Relaxed crystal structures

K2LaNb2O7 (I4/mmm), relaxed in r2SCAN:
{"group": "I4/mmm", "cell": {"a": 4.011, "c": 21.623}, "sites": [["La", "2b", 0, 0, 0.5], ["K", "4e", 0, 0, 0.3084], ["Nb", "4e", 0, 0, 0.0974], ["O", "2a", 0, 0, 0], ["O", "8g", 0, 0.5, 0.0833], ["O", "4e", 0, 0, 0.1827]]}

KNb2B2O2 (R-3m), relaxed in r2SCAN:
{"group": "R-3m", "cell": {"a": 3.083, "c": 28.904}, "sites": [["K", "3a", 0, 0, 0], ["Nb", "6c", 0, 0, 0.4447], ["B", "6c", 0, 0, 0.1682], ["O", "6c", 0, 0, 0.2667]]}

K2AcNb2O7 (I4/mmm), relaxed in r2SCAN:
{"group": "I4/mmm", "cell": {"a": 4.036, "c": 21.743}, "sites": [["Ac", "2b", 0, 0, 0.5], ["K", "4e", 0, 0, 0.3086], ["Nb", "4e", 0, 0, 0.0993], ["O", "2a", 0, 0, 0], ["O", "8g", 0, 0.5, 0.0859], ["O", "4e", 0, 0, 0.1837]]}

KNb3Sb5 (P6/mmm), relaxed in r2SCAN:
{"group": "P6/mmm", "cell": {"a": 5.772, "c": 9.203}, "sites": [["K", "1a", 0, 0, 0], ["Nb", "3g", 0.5, 0, 0.5], ["Sb", "1b", 0, 0, 0.5], ["Sb", "4h", "1/3", "2/3", 0.2419]]}

K2BaNb3O9 (P4/mmm), relaxed in r2SCAN:
{"group": "P4/mmm", "cell": {"a": 4.028, "c": 12.14}, "sites": [["Ba", "1a", 0, 0, 0], ["K", "2g", 0, 0, 0.3381], ["Nb", "2h", 0.5, 0.5, 0.1734], ["Nb", "1d", 0.5, 0.5, 0.5], ["O", "1c", 0.5, 0.5, 0], ["O", "4i", 0, 0.5, 0.1652], ["O", "2h", 0.5, 0.5, 0.3324], ["O", "2e", 0, 0.5, 0.5]]}

KAcNb2O6 (P4/mmm), relaxed in r2SCAN:
{"group": "P4/mmm", "cell": {"a": 4.07, "c": 8.076}, "sites": [["K", "1a", 0, 0, 0], ["Ac", "1b", 0, 0, 0.5], ["Nb", "2h", 0.5, 0.5, 0.2448], ["O", "1c", 0.5, 0.5, 0], ["O", "1d", 0.5, 0.5, 0.5], ["O", "4i", 0, 0.5, 0.2651]]}

KNa2Nb2O4 (R-3m), relaxed in PBEsol:
{"group": "R-3m", "cell": {"a": 2.989, "c": 45.893}, "sites": [["K", "3a", 0, 0, 0], ["Na", "6c", 0, 0, 0.1323], ["Nb", "6c", 0, 0, 0.4029], ["O", "6c", 0, 0, 0.2915], ["O", "6c", 0, 0, 0.2358]]}

KNa2Nb2O4 (R-3m), relaxed in r2SCAN:
{"group": "R-3m", "cell": {"a": 3, "c": 46.207}, "sites": [["K", "3a", 0, 0, 0], ["Na", "6c", 0, 0, 0.1321], ["Nb", "6c", 0, 0, 0.4031], ["O", "6c", 0, 0, 0.2914], ["O", "6c", 0, 0, 0.2356]]}

K2AcNb3O9 (P4/mmm), relaxed in r2SCAN:
{"group": "P4/mmm", "cell": {"a": 4.038, "c": 12.166}, "sites": [["Ac", "1a", 0, 0, 0], ["K", "2g", 0, 0, 0.342], ["Nb", "2h", 0.5, 0.5, 0.1737], ["Nb", "1d", 0.5, 0.5, 0.5], ["O", "1c", 0.5, 0.5, 0], ["O", "4i", 0, 0.5, 0.1545], ["O", "2h", 0.5, 0.5, 0.3291], ["O", "2e", 0, 0.5, 0.5]]}
